Relaxed surfaces of Sb2TePo2 (R-3m)

Miller indices refer to the conventional cell with roughly a = 4.3 Å, c = 31.2 Å. A slab's termination, or an adsorbate's site, needn't be the most stable one. Unless it was free, the lattice is the bulk crystal's, which may come from another functional.

A (0001) slab (4 Po, 4 Sb and 2 Te atoms), relaxed in r2SCAN+rVV10:
10
Lattice="4.3608 0 0 -2.1804 3.7765 0 0 0 32.0442" pbc="T T F"
Po 0 0 7.157
Sb 2.18 1.259 8.918
Te 0 2.518 10.861
Sb 0 0 12.79
Po 2.18 1.259 14.579
Po 0 2.518 17.465
Sb 0 0 19.254
Te 2.18 1.259 21.183
Sb 0 2.518 23.126
Po 0 0 24.887
